Relaxed structures from a DFT study of an adlayer of atomic F on Al-terminated Al3Ta(110)

They can include metastable forms and reference structures, such as a clean host or a free molecule. Learned potentials proposed many of the starting structures, and made any amorphous part.

A slab (Al66F21Ta18), relaxed in rev-vdW-DF2 with the first 48 atoms held:
105
Lattice="10.8783 0 0 -2.7196 12.8247 0 0 0 22.5" pbc="T T F"
Al 1.36 2.138 6
Al 4.079 2.138 6
Al 6.799 2.138 6
Al 9.518 2.138 6
Al -1.36 6.412 6
Al 1.36 6.412 6
Al 4.079 6.412 6
Al 6.799 6.412 6
Al -1.36 10.687 6
Al 1.36 10.687 6
Al 4.079 10.687 6
Al 6.799 10.687 6
Al 0 0 7.36
Ta 2.72 0 7.36
Al 5.439 0 7.36
Ta 8.159 0 7.36
Ta 0 4.275 7.36
Al 2.72 4.275 7.36
Ta 5.439 4.275 7.36
Al 8.159 4.275 7.36
Al 0 8.55 7.36
Ta 2.72 8.55 7.36
Al 5.439 8.55 7.36
Ta 8.159 8.55 7.36
Al 1.36 2.138 8.72
Al 4.079 2.138 8.72
Al 6.799 2.138 8.72
Al 9.518 2.138 8.72
Al -1.36 6.412 8.72
Al 1.36 6.412 8.72
Al 4.079 6.412 8.72
Al 6.799 6.412 8.72
Al -1.36 10.687 8.72
Al 1.36 10.687 8.72
Al 4.079 10.687 8.72
Al 6.799 10.687 8.72
Ta 0 0 10.079
Al 2.72 0 10.079
Ta 5.439 0 10.079
Al 8.159 0 10.079
Al 0 4.275 10.079
Ta 2.72 4.275 10.079
Al 5.439 4.275 10.079
Ta 8.159 4.275 10.079
Ta 0 8.55 10.079
Al 2.72 8.55 10.079
Ta 5.439 8.55 10.079
Al 8.159 8.55 10.079
Al 6.79 2.132 11.443
Al 1.328 6.398 11.438
Al 4.062 6.386 11.43
Al 1.366 10.675 11.437
Al 1.365 2.111 11.479
Al 4.081 2.104 11.477
Al 9.508 2.157 11.518
Al 6.807 6.4 11.548
Al -1.387 10.682 11.48
Al 6.786 10.706 11.503
Al 9.496 6.45 11.569
Al 4.085 10.674 11.634
Ta 8.172 0.075 12.701
Ta 5.461 4.225 12.708
Ta -0.005 4.295 12.713
Ta 8.151 8.605 12.688
Ta -0.045 12.757 12.732
Al 5.303 8.377 12.844
Al 0.013 8.543 12.778
Ta 2.659 8.473 12.767
Al 10.841 0.003 12.85
Al 8.165 4.232 12.879
Al 2.704 4.251 12.889
Al 2.735 12.718 12.92
F 6.58 8.66 14.131
Al 3.867 1.941 14.212
Al 6.671 2.153 14.181
Al 1.099 6.405 14.182
Al 1.263 10.716 14.204
F 0.515 2.848 14.307
F 3.902 5.15 14.25
F -1.83 9.336 14.449
Al -1.378 11.179 14.832
Al 6.094 11.448 14.829
Al 3.658 6.922 14.911
Al 1.29 1.317 14.953
Al 3.574 9.592 15.002
Al 9.042 1.185 15.064
Al 6.46 5.205 15.102
Al 9.69 5.242 15.073
F 5.291 1.69 15.34
F 8.047 6.026 15.391
F -0.283 6.789 15.392
F 5.368 6.633 15.477
F 7.753 11.051 15.469
F 2.68 2.254 15.64
F 7.863 2.381 15.629
F 0.058 10.383 15.604
F 2.54 10.906 15.62
F 2.212 6.164 15.684
F 5.12 10.221 15.681
F -0.299 1.408 15.936
F -1.179 12.612 15.997
F 3.587 8.271 16.223
F 5.903 12.655 16.218
F 9.86 4.276 16.423
F 6.152 4.33 16.49

A slab (Al66F24Ta18), relaxed in rev-vdW-DF2 with the first 48 atoms held:
108
Lattice="10.8783 0 0 -2.7196 12.8247 0 0 0 22.5" pbc="T T F"
Al 1.36 2.138 6
Al 4.079 2.138 6
Al 6.799 2.138 6
Al 9.518 2.138 6
Al -1.36 6.412 6
Al 1.36 6.412 6
Al 4.079 6.412 6
Al 6.799 6.412 6
Al -1.36 10.687 6
Al 1.36 10.687 6
Al 4.079 10.687 6
Al 6.799 10.687 6
Al 0 0 7.36
Ta 2.72 0 7.36
Al 5.439 0 7.36
Ta 8.159 0 7.36
Ta 0 4.275 7.36
Al 2.72 4.275 7.36
Ta 5.439 4.275 7.36
Al 8.159 4.275 7.36
Al 0 8.55 7.36
Ta 2.72 8.55 7.36
Al 5.439 8.55 7.36
Ta 8.159 8.55 7.36
Al 1.36 2.138 8.72
Al 4.079 2.138 8.72
Al 6.799 2.138 8.72
Al 9.518 2.138 8.72
Al -1.36 6.412 8.72
Al 1.36 6.412 8.72
Al 4.079 6.412 8.72
Al 6.799 6.412 8.72
Al -1.36 10.687 8.72
Al 1.36 10.687 8.72
Al 4.079 10.687 8.72
Al 6.799 10.687 8.72
Ta 0 0 10.079
Al 2.72 0 10.079
Ta 5.439 0 10.079
Al 8.159 0 10.079
Al 0 4.275 10.079
Ta 2.72 4.275 10.079
Al 5.439 4.275 10.079
Ta 8.159 4.275 10.079
Ta 0 8.55 10.079
Al 2.72 8.55 10.079
Ta 5.439 8.55 10.079
Al 8.159 8.55 10.079
Al 9.484 2.098 11.425
Al 1.323 10.695 11.404
Al 4.065 10.687 11.447
Al 6.739 10.66 11.44
Al 1.319 2.106 11.46
Al 4.071 2.131 11.513
Al 4.006 6.396 11.492
Al 6.787 6.415 11.475
Al 9.494 6.394 11.528
Al -1.351 10.635 11.505
Al 6.806 2.156 11.561
Al 1.319 6.402 11.649
Ta -0.063 4.133 12.708
Ta 5.483 4.305 12.667
Ta 2.733 8.636 12.653
Ta 8.136 8.597 12.709
Ta 0.009 12.817 12.654
Ta 5.436 12.763 12.709
Al 2.533 4.182 12.834
Al 5.294 8.337 12.805
Al 8.015 12.509 12.835
Al 2.605 12.696 12.781
Al 8.181 4.524 12.955
Al -0.089 8.316 13.011
Al 9.342 2.119 14.057
F 1.007 9.485 14.074
F 3.683 4.209 14.189
F 6.382 8.62 14.183
F -1.683 12.809 14.156
F 3.769 12.812 14.174
F -0.007 7.398 14.723
Al 0.883 11.309 14.74
Al 3.647 1.235 14.825
Al 6.38 2.969 14.761
Al 3.145 7.173 14.843
Al 0.865 2.939 14.916
Al 6.028 5.615 14.898
Al 3.73 9.808 14.853
Al -1.978 9.89 14.936
Al 0.321 5.517 14.999
Al 8.806 7.167 14.974
F 7.93 2.299 15.296
Al 6.306 11.985 15.263
F -0.37 1.788 15.523
F 5.119 1.951 15.58
F 2.36 2.215 15.638
F 4.552 6.324 15.643
F 5.111 10.613 15.597
F 2.431 10.845 15.57
F 1.907 6.219 15.717
F 7.215 6.629 15.741
F -0.512 10.622 15.68
F 7.733 10.967 15.776
F -1.232 5.885 15.961
F 0.853 12.722 16.027
F 6.242 4.235 16.105
F 3.439 8.525 16.121
F 0.683 4.143 16.246
F 8.888 8.547 16.2
F 8.729 0.021 16.66

A slab (Al66F24Ta18), relaxed in rev-vdW-DF2 with the first 48 atoms held:
108
Lattice="10.8783 0 0 -2.7196 12.8247 0 0 0 22.5" pbc="T T F"
Al 1.36 2.138 6
Al 4.079 2.138 6
Al 6.799 2.138 6
Al 9.518 2.138 6
Al -1.36 6.412 6
Al 1.36 6.412 6
Al 4.079 6.412 6
Al 6.799 6.412 6
Al -1.36 10.687 6
Al 1.36 10.687 6
Al 4.079 10.687 6
Al 6.799 10.687 6
Al 0 0 7.36
Ta 2.72 0 7.36
Al 5.439 0 7.36
Ta 8.159 0 7.36
Ta 0 4.275 7.36
Al 2.72 4.275 7.36
Ta 5.439 4.275 7.36
Al 8.159 4.275 7.36
Al 0 8.55 7.36
Ta 2.72 8.55 7.36
Al 5.439 8.55 7.36
Ta 8.159 8.55 7.36
Al 1.36 2.138 8.72
Al 4.079 2.138 8.72
Al 6.799 2.138 8.72
Al 9.518 2.138 8.72
Al -1.36 6.412 8.72
Al 1.36 6.412 8.72
Al 4.079 6.412 8.72
Al 6.799 6.412 8.72
Al -1.36 10.687 8.72
Al 1.36 10.687 8.72
Al 4.079 10.687 8.72
Al 6.799 10.687 8.72
Ta 0 0 10.079
Al 2.72 0 10.079
Ta 5.439 0 10.079
Al 8.159 0 10.079
Al 0 4.275 10.079
Ta 2.72 4.275 10.079
Al 5.439 4.275 10.079
Ta 8.159 4.275 10.079
Ta 0 8.55 10.079
Al 2.72 8.55 10.079
Ta 5.439 8.55 10.079
Al 8.159 8.55 10.079
Al 9.48 2.106 11.422
Al 3.939 6.371 11.363
Al 6.842 6.412 11.381
Al 1.336 10.68 11.413
Al 1.322 2.105 11.461
Al 9.516 6.4 11.512
Al -1.351 10.629 11.511
Al 4.085 10.656 11.481
Al 6.739 10.654 11.452
Al 4.074 2.164 11.558
Al 6.806 2.2 11.584
Al 1.305 6.394 11.669
Ta 2.762 8.584 12.649
Ta -0.068 4.133 12.707
Ta 5.494 4.442 12.697
Ta 8.119 8.572 12.711
Ta 0.018 12.81 12.65
Ta 5.437 12.774 12.7
Al 2.522 4.185 12.84
Al 8.015 12.539 12.826
Al 2.617 12.709 12.773
Al 5.281 7.846 12.931
Al 8.195 4.604 12.987
Al -0.088 8.321 13.009
Al 9.324 2.14 14.051
F 6.376 8.59 14.147
F 1.042 9.453 14.079
F -1.676 12.809 14.147
F 6.495 0.017 14.167
F 3.642 4.421 14.194
Al 6.342 3.008 14.74
F -0.039 7.394 14.712
Al 0.91 11.293 14.722
Al 3.644 1.22 14.817
Al 3.779 9.805 14.799
Al 0.858 2.939 14.912
Al 3.138 7.154 14.911
Al -1.97 9.883 14.924
Al 0.298 5.517 15.006
Al 5.981 5.638 15.027
Al 8.775 7.17 15.01
Al 6.319 11.986 15.238
F 7.898 2.329 15.263
F 10.494 1.792 15.516
F 2.48 10.863 15.517
F 5.108 1.958 15.559
F 2.363 2.219 15.62
F 5.154 10.593 15.571
F -0.491 10.607 15.656
F 1.855 6.245 15.763
F 4.505 6.308 15.813
F 7.196 6.648 15.833
F 7.759 10.986 15.754
F -1.244 5.888 15.984
F 0.863 12.708 16.018
F 3.427 8.559 16.109
F 0.675 4.136 16.245
F 6.221 4.218 16.155
F 8.892 8.563 16.214
F 8.723 0.025 16.629

A slab (Al66F24Ta18), relaxed in rev-vdW-DF2 with the first 48 atoms held:
108
Lattice="10.8783 0 0 -2.7196 12.8247 0 0 0 22.5" pbc="T T F"
Al 1.36 2.138 6
Al 4.079 2.138 6
Al 6.799 2.138 6
Al 9.518 2.138 6
Al -1.36 6.412 6
Al 1.36 6.412 6
Al 4.079 6.412 6
Al 6.799 6.412 6
Al -1.36 10.687 6
Al 1.36 10.687 6
Al 4.079 10.687 6
Al 6.799 10.687 6
Al 0 0 7.36
Ta 2.72 0 7.36
Al 5.439 0 7.36
Ta 8.159 0 7.36
Ta 0 4.275 7.36
Al 2.72 4.275 7.36
Ta 5.439 4.275 7.36
Al 8.159 4.275 7.36
Al 0 8.55 7.36
Ta 2.72 8.55 7.36
Al 5.439 8.55 7.36
Ta 8.159 8.55 7.36
Al 1.36 2.138 8.72
Al 4.079 2.138 8.72
Al 6.799 2.138 8.72
Al 9.518 2.138 8.72
Al -1.36 6.412 8.72
Al 1.36 6.412 8.72
Al 4.079 6.412 8.72
Al 6.799 6.412 8.72
Al -1.36 10.687 8.72
Al 1.36 10.687 8.72
Al 4.079 10.687 8.72
Al 6.799 10.687 8.72
Ta 0 0 10.079
Al 2.72 0 10.079
Ta 5.439 0 10.079
Al 8.159 0 10.079
Al 0 4.275 10.079
Ta 2.72 4.275 10.079
Al 5.439 4.275 10.079
Ta 8.159 4.275 10.079
Ta 0 8.55 10.079
Al 2.72 8.55 10.079
Ta 5.439 8.55 10.079
Al 8.159 8.55 10.079
Al 3.973 6.407 11.35
Al 1.333 2.092 11.362
Al 9.442 2.118 11.4
Al 6.806 6.434 11.359
Al 4.074 10.676 11.406
Al 4.115 2.17 11.539
Al 9.517 6.353 11.55
Al 6.802 10.685 11.518
Al 1.357 10.753 11.47
Al -1.357 10.668 11.552
Al 6.816 2.237 11.709
Al 1.355 6.321 11.728
Ta 2.741 8.572 12.6
Ta 5.429 12.754 12.646
Ta 2.734 0.066 12.69
Ta 0.001 4.07 12.722
Ta 5.436 4.512 12.728
Ta 8.148 8.522 12.691
Al 10.705 0.239 12.834
Al 2.628 3.845 12.936
Al 5.266 8.063 12.879
Al 5.494 0.175 13.006
Al 8.07 4.612 12.978
Al -0.055 8.362 12.964
Al 4.008 10.588 14.041
F 8.97 3.458 14.127
F 6.464 8.544 14.123
F 1.072 9.441 14.085
F -1.69 12.779 14.133
F 3.495 4.987 14.185
Al 3.222 6.85 14.51
F 0.002 7.38 14.69
Al 1.025 11.313 14.687
F 5.496 1.146 14.787
Al 8.623 1.544 14.768
Al -1.885 9.901 14.833
Al 6.252 11.702 14.933
Al 0.773 2.824 15.007
Al 5.836 3.053 15.009
Al 0.432 5.512 15.011
Al 6.074 5.764 15.032
Al 8.926 7.19 15.005
Al 3.548 1.227 15.065
F 2.641 10.855 15.323
F 5.144 10.408 15.525
F 10.199 1.988 15.645
F -0.457 10.695 15.567
F 7.746 10.932 15.628
F 1.95 6.292 15.708
F 4.631 6.677 15.704
F 1.941 1.765 15.832
F 7.377 2.407 15.764
F 7.348 6.696 15.839
F 4.241 2.696 15.911
F -1.15 5.839 15.945
F 1.008 12.633 16.136
F 8.703 0.123 16.165
F 9.039 8.609 16.169
F 0.773 4.128 16.258
F 6.02 4.465 16.275

A slab (Al66F26Ta18), relaxed in rev-vdW-DF2 with the first 48 atoms held:
110
Lattice="10.8783 0 0 -2.7196 12.8247 0 0 0 22.5" pbc="T T F"
Al 1.36 2.138 6
Al 4.079 2.138 6
Al 6.799 2.138 6
Al 9.518 2.138 6
Al -1.36 6.412 6
Al 1.36 6.412 6
Al 4.079 6.412 6
Al 6.799 6.412 6
Al -1.36 10.687 6
Al 1.36 10.687 6
Al 4.079 10.687 6
Al 6.799 10.687 6
Al 0 0 7.36
Ta 2.72 0 7.36
Al 5.439 0 7.36
Ta 8.159 0 7.36
Ta 0 4.275 7.36
Al 2.72 4.275 7.36
Ta 5.439 4.275 7.36
Al 8.159 4.275 7.36
Al 0 8.55 7.36
Ta 2.72 8.55 7.36
Al 5.439 8.55 7.36
Ta 8.159 8.55 7.36
Al 1.36 2.138 8.72
Al 4.079 2.138 8.72
Al 6.799 2.138 8.72
Al 9.518 2.138 8.72
Al -1.36 6.412 8.72
Al 1.36 6.412 8.72
Al 4.079 6.412 8.72
Al 6.799 6.412 8.72
Al -1.36 10.687 8.72
Al 1.36 10.687 8.72
Al 4.079 10.687 8.72
Al 6.799 10.687 8.72
Ta 0 0 10.079
Al 2.72 0 10.079
Ta 5.439 0 10.079
Al 8.159 0 10.079
Al 0 4.275 10.079
Ta 2.72 4.275 10.079
Al 5.439 4.275 10.079
Ta 8.159 4.275 10.079
Ta 0 8.55 10.079
Al 2.72 8.55 10.079
Ta 5.439 8.55 10.079
Al 8.159 8.55 10.079
Al 9.466 2.145 11.419
Al 4.044 6.444 11.395
Al 6.804 6.427 11.42
Al 1.325 10.688 11.394
Al 1.356 2.119 11.454
Al 6.768 2.17 11.531
Al 9.513 6.373 11.488
Al 4.084 10.692 11.48
Al 6.805 10.687 11.535
Al 4.061 2.134 11.63
Al -1.355 10.595 11.565
Al 1.365 6.38 11.655
Ta 5.421 4.371 12.636
Ta 2.78 8.605 12.632
Ta 8.213 0.016 12.668
Ta -0.053 4.194 12.726
Ta 8.203 8.45 12.711
Ta -0.069 12.714 12.697
Al 7.985 4.375 12.8
Al 5.342 8.375 12.765
Al 2.536 12.735 12.815
Al -0.009 0.411 12.911
Al 2.586 4.002 13.009
Al -0.05 8.247 13.091
F 3.646 5.18 13.996
F 1.186 9.466 14.049
F 6.472 0.017 14.125
F 9.085 4.004 14.149
F 6.48 8.105 14.121
F 7.869 10.113 14.438
Al -1.555 11.278 14.456
F 2.765 3.043 14.671
Al 3.363 7.022 14.736
Al 5.878 2.973 14.838
F 0.272 7.425 14.831
Al 3.885 9.712 14.842
Al 1.046 11.256 14.78
Al 8.754 1.391 14.882
Al 6.287 5.636 14.868
Al 6.578 11.563 14.885
Al 3.214 1.112 15.018
Al 0.816 2.751 15.021
Al 0.627 5.503 15.085
Al 9.152 7.384 15.291
F 2.663 10.838 15.524
F 7.359 2.245 15.592
F 4.919 6.546 15.566
F 5.406 10.343 15.586
F -0.41 10.498 15.626
F 4.721 1.927 15.717
F 7.596 6.431 15.703
F 10.096 2.16 15.757
F 2.173 6.167 15.792
F 8.177 11.943 15.757
F 1.71 1.493 16.02
F -0.925 5.832 15.951
F 8.597 0.003 16.071
F 6.025 4.307 16.115
F 3.491 8.458 16.051
F 0.966 12.55 16.12
F 0.889 4.067 16.26
F -1.767 8.409 16.606

A slab (Al66F26Ta18), relaxed in rev-vdW-DF2 with the first 48 atoms held:
110
Lattice="10.8783 0 0 -2.7196 12.8247 0 0 0 22.5" pbc="T T F"
Al 1.36 2.138 6
Al 4.079 2.138 6
Al 6.799 2.138 6
Al 9.518 2.138 6
Al -1.36 6.412 6
Al 1.36 6.412 6
Al 4.079 6.412 6
Al 6.799 6.412 6
Al -1.36 10.687 6
Al 1.36 10.687 6
Al 4.079 10.687 6
Al 6.799 10.687 6
Al 0 0 7.36
Ta 2.72 0 7.36
Al 5.439 0 7.36
Ta 8.159 0 7.36
Ta 0 4.275 7.36
Al 2.72 4.275 7.36
Ta 5.439 4.275 7.36
Al 8.159 4.275 7.36
Al 0 8.55 7.36
Ta 2.72 8.55 7.36
Al 5.439 8.55 7.36
Ta 8.159 8.55 7.36
Al 1.36 2.138 8.72
Al 4.079 2.138 8.72
Al 6.799 2.138 8.72
Al 9.518 2.138 8.72
Al -1.36 6.412 8.72
Al 1.36 6.412 8.72
Al 4.079 6.412 8.72
Al 6.799 6.412 8.72
Al -1.36 10.687 8.72
Al 1.36 10.687 8.72
Al 4.079 10.687 8.72
Al 6.799 10.687 8.72
Ta 0 0 10.079
Al 2.72 0 10.079
Ta 5.439 0 10.079
Al 8.159 0 10.079
Al 0 4.275 10.079
Ta 2.72 4.275 10.079
Al 5.439 4.275 10.079
Ta 8.159 4.275 10.079
Ta 0 8.55 10.079
Al 2.72 8.55 10.079
Ta 5.439 8.55 10.079
Al 8.159 8.55 10.079
Al 9.384 2.162 11.322
Al 3.948 6.389 11.317
Al 6.836 6.424 11.328
Al 1.387 2.12 11.355
Al 1.342 10.694 11.44
Al 9.528 6.337 11.549
Al -1.373 10.634 11.52
Al 4.101 10.651 11.545
Al 4.076 2.185 11.58
Al 6.773 2.258 11.632
Al 6.813 10.73 11.579
Al 1.342 6.277 11.748
Ta 8.155 0.041 12.629
Ta 2.753 8.545 12.609
Ta 5.458 4.527 12.709
Ta 8.145 8.492 12.69
Ta -0.034 12.818 12.669
Al 5.292 0.009 12.803
Ta -0.03 3.977 12.758
Al 10.72 0.643 12.899
Al 5.291 7.897 12.868
Al 8.094 4.607 12.968
Al -0.056 8.308 12.962
Al 2.627 3.922 13.061
F 3.546 5.205 14.039
F 6.427 8.505 14.135
F 1.06 9.403 14.07
F -1.781 12.603 14.056
F 8.955 3.44 14.176
F 3.715 12.819 14.171
F 0.017 7.301 14.68
Al 0.952 11.3 14.71
Al 8.818 1.56 14.815
F 2.815 3.062 14.795
Al 3.225 7.004 14.782
Al 3.73 9.703 14.78
Al -1.883 9.797 14.843
Al 6.336 11.575 14.774
Al 5.923 3.005 14.851
Al 3.314 1.181 15.048
Al 0.452 5.422 15.022
Al 6.106 5.65 15.046
Al 8.938 7.088 14.978
Al 0.806 2.753 15.151
F 2.51 10.824 15.489
F 7.334 2.166 15.616
F 5.145 10.441 15.572
F -0.482 10.595 15.597
F 7.732 10.811 15.631
F 4.794 1.936 15.765
F 1.94 6.204 15.757
F 4.705 6.49 15.779
F 10.137 2.114 15.905
F -1.127 5.749 15.938
F 7.377 6.574 15.851
F 8.78 0.037 16
F 1.73 1.434 15.995
F 3.316 8.473 16.032
F 0.908 12.568 16.102
F 6.045 4.272 16.232
F 9.04 8.494 16.162
F 0.833 4.09 16.342

A slab (Al66F26Ta18), relaxed in rev-vdW-DF2 with the first 48 atoms held:
110
Lattice="10.8783 0 0 -2.7196 12.8247 0 0 0 22.5" pbc="T T F"
Al 1.36 2.138 6
Al 4.079 2.138 6
Al 6.799 2.138 6
Al 9.518 2.138 6
Al -1.36 6.412 6
Al 1.36 6.412 6
Al 4.079 6.412 6
Al 6.799 6.412 6
Al -1.36 10.687 6
Al 1.36 10.687 6
Al 4.079 10.687 6
Al 6.799 10.687 6
Al 0 0 7.36
Ta 2.72 0 7.36
Al 5.439 0 7.36
Ta 8.159 0 7.36
Ta 0 4.275 7.36
Al 2.72 4.275 7.36
Ta 5.439 4.275 7.36
Al 8.159 4.275 7.36
Al 0 8.55 7.36
Ta 2.72 8.55 7.36
Al 5.439 8.55 7.36
Ta 8.159 8.55 7.36
Al 1.36 2.138 8.72
Al 4.079 2.138 8.72
Al 6.799 2.138 8.72
Al 9.518 2.138 8.72
Al -1.36 6.412 8.72
Al 1.36 6.412 8.72
Al 4.079 6.412 8.72
Al 6.799 6.412 8.72
Al -1.36 10.687 8.72
Al 1.36 10.687 8.72
Al 4.079 10.687 8.72
Al 6.799 10.687 8.72
Ta 0 0 10.079
Al 2.72 0 10.079
Ta 5.439 0 10.079
Al 8.159 0 10.079
Al 0 4.275 10.079
Ta 2.72 4.275 10.079
Al 5.439 4.275 10.079
Ta 8.159 4.275 10.079
Ta 0 8.55 10.079
Al 2.72 8.55 10.079
Ta 5.439 8.55 10.079
Al 8.159 8.55 10.079
Al 9.384 2.161 11.322
Al 3.95 6.388 11.318
Al 6.836 6.423 11.33
Al 1.387 2.119 11.354
Al 1.342 10.692 11.439
Al -1.372 10.634 11.52
Al 4.101 10.651 11.545
Al 4.076 2.183 11.581
Al 6.773 2.256 11.629
Al 9.528 6.336 11.55
Al 6.813 10.729 11.58
Al 1.343 6.276 11.747
Ta 8.156 0.041 12.629
Ta 2.754 8.543 12.609
Ta 5.459 4.523 12.709
Ta 8.147 8.492 12.69
Ta -0.034 12.816 12.67
Al 5.292 0.006 12.802
Ta -0.03 3.975 12.759
Al 10.721 0.644 12.899
Al 5.293 7.901 12.866
Al 8.095 4.602 12.968
Al -0.055 8.306 12.963
Al 2.627 3.92 13.061
F 3.549 5.202 14.04
F 6.429 8.501 14.136
F 1.063 9.401 14.071
F -1.782 12.602 14.056
F 6.435 0 14.17
F 8.956 3.438 14.178
F 0.021 7.298 14.68
Al 0.954 11.296 14.709
Al 8.822 1.558 14.817
Al 5.925 3 14.85
F 2.815 3.059 14.796
Al 3.228 7.002 14.781
Al 3.734 9.7 14.78
Al -1.881 9.794 14.844
Al 6.339 11.572 14.773
Al 3.315 1.176 15.049
Al 0.456 5.419 15.024
Al 6.108 5.645 15.045
Al 8.941 7.084 14.975
Al 0.81 2.751 15.153
F 2.514 10.823 15.486
F 7.336 2.162 15.616
F 5.149 10.437 15.572
F -0.478 10.591 15.597
F 7.735 10.81 15.63
F 4.796 1.931 15.765
F 1.945 6.2 15.758
F 4.71 6.488 15.777
F 7.381 6.567 15.848
F 10.14 2.111 15.907
F -1.123 5.747 15.939
F 8.782 0.035 16
F 1.732 1.431 15.997
F 3.317 8.47 16.032
F 0.91 12.562 16.103
F 6.045 4.267 16.231
F 9.041 8.49 16.161
F 0.836 4.088 16.344

A slab (Al66F28Ta18), relaxed in rev-vdW-DF2 with the first 48 atoms held:
112
Lattice="10.8783 0 0 -2.7196 12.8247 0 0 0 22.5" pbc="T T F"
Al 1.36 2.138 6
Al 4.079 2.138 6
Al 6.799 2.138 6
Al 9.518 2.138 6
Al -1.36 6.412 6
Al 1.36 6.412 6
Al 4.079 6.412 6
Al 6.799 6.412 6
Al -1.36 10.687 6
Al 1.36 10.687 6
Al 4.079 10.687 6
Al 6.799 10.687 6
Al 0 0 7.36
Ta 2.72 0 7.36
Al 5.439 0 7.36
Ta 8.159 0 7.36
Ta 0 4.275 7.36
Al 2.72 4.275 7.36
Ta 5.439 4.275 7.36
Al 8.159 4.275 7.36
Al 0 8.55 7.36
Ta 2.72 8.55 7.36
Al 5.439 8.55 7.36
Ta 8.159 8.55 7.36
Al 1.36 2.138 8.72
Al 4.079 2.138 8.72
Al 6.799 2.138 8.72
Al 9.518 2.138 8.72
Al -1.36 6.412 8.72
Al 1.36 6.412 8.72
Al 4.079 6.412 8.72
Al 6.799 6.412 8.72
Al -1.36 10.687 8.72
Al 1.36 10.687 8.72
Al 4.079 10.687 8.72
Al 6.799 10.687 8.72
Ta 0 0 10.079
Al 2.72 0 10.079
Ta 5.439 0 10.079
Al 8.159 0 10.079
Al 0 4.275 10.079
Ta 2.72 4.275 10.079
Al 5.439 4.275 10.079
Ta 8.159 4.275 10.079
Ta 0 8.55 10.079
Al 2.72 8.55 10.079
Ta 5.439 8.55 10.079
Al 8.159 8.55 10.079
Al 6.715 6.403 11.348
Al 1.297 2.147 11.403
Al -1.342 6.356 11.38
Al 1.288 10.702 11.374
Al 4.05 10.696 11.433
Al 9.492 2.083 11.537
Al 6.803 2.175 11.532
Al 4.053 6.496 11.458
Al 6.774 10.609 11.546
Al 4.074 2.128 11.562
Al 1.401 6.378 11.613
Al -1.356 10.569 11.72
Ta 5.43 4.324 12.62
Ta -0.028 12.82 12.64
Ta -0.054 4.264 12.708
Ta 8.212 8.269 12.742
Ta 2.733 8.66 12.651
Ta 5.384 12.796 12.701
Al 7.99 4.591 12.814
Al 2.517 12.652 12.817
Al 2.575 4.063 12.907
Al 5.355 8.633 12.914
Al -0.042 8.135 13.013
Al 8.022 12.534 12.958
F 0.945 9.414 13.935
F 0.968 0.923 13.954
F 3.673 5.105 13.966
F 6.438 7.546 14.03
F 6.403 0.102 14.144
F 9.119 4.063 14.11
F 2.881 2.916 14.487
F 5.625 9.704 14.511
F 8.198 11.591 14.643
Al 0.658 11.207 14.72
Al 8.965 1.286 14.84
Al 6.09 2.937 14.804
Al 6.277 5.699 14.832
Al 3.399 7.158 14.779
F 0.21 7.341 14.818
Al 1.025 2.686 14.93
Al 3.676 9.895 14.973
Al 3.46 1.086 15.076
Al 0.75 5.431 15.088
Al 9.17 7.033 15.134
Al 8.665 9.71 15.09
Al 6.258 11.408 15.186
F 7.569 2.17 15.552
F 10.282 2.216 15.589
F 4.869 6.47 15.618
F 2.155 10.617 15.589
F -0.661 10.427 15.689
F 4.917 1.896 15.752
F 2.208 6.245 15.795
F 7.641 6.275 15.814
F 6.113 4.265 16.05
F -0.812 5.695 16.027
F 4.595 11.137 15.956
F 1.959 1.559 16.055
F 3.615 8.525 16.128
F 0.83 12.491 16.143
F 9.156 0.063 16.231
F 1.131 4.011 16.192
F 7.267 10.237 16.213
F 9.067 8.336 16.357
